Relaxed surfaces of MgSbS2Cl (C2/m)

Miller indices refer to the conventional cell with roughly a = 12.7 Å, b = 3.8 Å, c = 9.7 Å, beta = 90.6°. A slab's termination, or an adsorbate's site, needn't be the most stable one. Unless it was free, the lattice is the bulk crystal's, which may come from another functional.

A (001) slab (4 Cl, 4 Mg, 8 S and 4 Sb atoms), relaxed in r2SCAN+rVV10 with the first 9 atoms held:
20
Lattice="3.7712 0 0 -1.8856 6.212 0 0 0 31.5483" pbc="T T F"
S 1.886 5.284 11.848
Cl 1.886 1.579 13.642
Mg 0 0.024 14.259
Cl 0 4.681 14.877
S 0 0.976 16.671
Sb 1.886 2.675 17.152
S 0 4.528 18.559
Mg 0 0.048 19.015
S 1.886 1.781 19.471
S 0 0.866 7.075
Sb 1.886 2.489 7.674
S 0 4.455 9.054
Mg 1.886 6.172 9.455
S 1.886 1.676 9.984
Sb 0 3.594 11.375
Sb 0 3.63 20.88
S 1.886 5.335 21.362
Cl 1.886 1.748 23.174
Mg 0 0.137 23.718
Cl 0 5.051 24.589

A (101) slab (6 Cl, 6 Mg, 12 S and 6 Sb atoms), relaxed in r2SCAN+rVV10:
30
Lattice="3.7712 0 0 0 15.6084 0 0 0 24.7256" pbc="T T F"
S 0 9.558 7.021
S 1.886 13.043 7.062
Cl 1.886 1.482 8.058
Mg 1.886 10.797 8.228
Sb 0 13.953 8.531
Sb 0 7.735 8.557
Mg 0 2.968 8.758
Cl 1.886 4.619 8.789
S 0 11.832 9.805
S 1.886 8.732 9.936
S 1.886 14.587 10.897
S 0 2.267 11.178
Cl 0 6.23 11.819
Sb 1.886 12.406 12.014
Mg 0 0 12.363
Mg 1.886 7.804 12.363
Sb 1.886 3.203 12.712
Cl 0 9.378 12.907
S 0 13.342 13.548
S 1.886 1.021 13.829
S 1.886 6.877 14.789
S 0 3.777 14.921
Cl 1.886 10.989 15.936
Mg 0 12.641 15.968
Sb 0 1.655 16.195
Sb 0 7.874 16.169
Mg 1.886 4.812 16.498
Cl 1.886 14.127 16.668
S 1.886 2.566 17.664
S 0 6.051 17.705

A (001) slab (8 Cl, 8 Mg, 16 S and 8 Sb atoms), relaxed in r2SCAN+rVV10:
40
Lattice="3.7712 0 0 0 12.424 0 0 0 33.3422" pbc="T T F"
Cl 1.886 0.735 6.07
Mg 0 1.686 7.082
Cl 0 3.891 7.637
S 0 0.947 9.503
S 1.886 7.052 9.482
Sb 1.886 2.691 10.114
Sb 0 8.677 10.05
S 0 4.459 11.474
S 1.886 10.701 11.458
Mg 1.886 6.22 11.883
Mg 0 12.401 11.879
S 1.886 1.697 12.399
S 0 7.91 12.383
Sb 0 3.563 13.799
Sb 1.886 9.84 13.776
S 1.886 5.27 14.242
S 0 11.522 14.269
Cl 0 7.788 16.039
Cl 1.886 1.586 16.078
Mg 1.886 6.235 16.648
Mg 0 0.025 16.694
Cl 0 4.674 17.264
Cl 1.886 10.896 17.303
S 0 0.99 19.1
S 1.886 7.162 19.073
Sb 1.886 2.697 19.543
Sb 0 8.844 19.566
S 0 4.563 20.944
S 1.886 10.774 20.96
Mg 0 0.041 21.46
Mg 1.886 6.283 21.463
S 1.886 1.801 21.868
S 0 7.984 21.884
Sb 0 3.569 23.228
Sb 1.886 10.007 23.292
S 1.886 5.314 23.84
S 0 11.632 23.86
Cl 1.886 2.369 25.705
Mg 1.886 4.574 26.26
Cl 0 5.525 27.272

A (201) slab (6 Cl, 6 Mg, 12 S and 6 Sb atoms), relaxed in r2SCAN+rVV10 with the first 14 atoms held:
30
Lattice="3.7712 0 0 -1.8856 11.3338 0 0 0 30.0236" pbc="T T F"
Mg 0 3.978 11.469
Cl 1.886 5.342 12.438
S 0 10.774 12.373
Sb 0 8.342 12.884
S 0 2.471 13.579
Mg 0 0 14.075
S 1.886 8.862 14.571
Sb 1.886 2.992 15.266
Cl 0 5.992 15.713
S 1.886 0.559 15.777
Mg 1.886 7.356 16.682
S 0 2.819 17.586
Cl 0 8.72 17.651
Sb 0 0.387 18.097
S 1.886 7.441 7.047
Sb 1.886 5.214 7.825
S 0 10.64 8.292
Mg 0 8.166 8.678
S 0 5.629 9.458
Sb 1.886 10.957 10.004
Cl 1.886 2.703 10.399
S 1.886 8.532 10.485
S 1.886 5.807 18.714
Mg 1.886 3.333 19.452
S 1.886 0.842 19.805
Sb 0 6.215 20.367
Cl 1.886 9.126 21.002
S 0 3.938 21.064
Mg 0 10.623 21.836
Cl 0 0.323 22.987

A (100) slab (6 Cl, 6 Mg, 12 S and 6 Sb atoms), relaxed in r2SCAN+rVV10:
30
Lattice="3.7712 0 0 0 9.5112 0 0 0 32.0155" pbc="T T F"
Sb 0 7.657 7.47
S 0 0.466 7.962
Cl 0 4.283 8.299
S 1.886 7.19 9.081
Mg 1.886 0.182 9.69
Mg 1.886 4.727 9.872
S 1.886 2.396 10.794
Cl 0 5.411 11.433
S 0 9.114 11.505
Sb 0 1.875 12.486
Sb 1.886 7.687 13.337
S 1.886 0.478 14.281
Cl 1.886 4.127 14.465
S 0 7.181 15.038
Mg 0 0 16.008
Mg 0 4.756 16.008
S 0 2.33 16.977
Cl 1.886 5.385 17.551
S 1.886 9.033 17.734
Sb 1.886 1.824 18.679
Sb 0 7.636 19.529
S 0 0.397 20.511
Cl 0 4.101 20.582
S 1.886 7.115 21.222
Mg 1.886 4.785 22.144
Mg 1.886 9.33 22.325
S 1.886 2.321 22.935
Cl 0 5.228 23.716
S 0 9.045 24.054
Sb 0 1.854 24.546
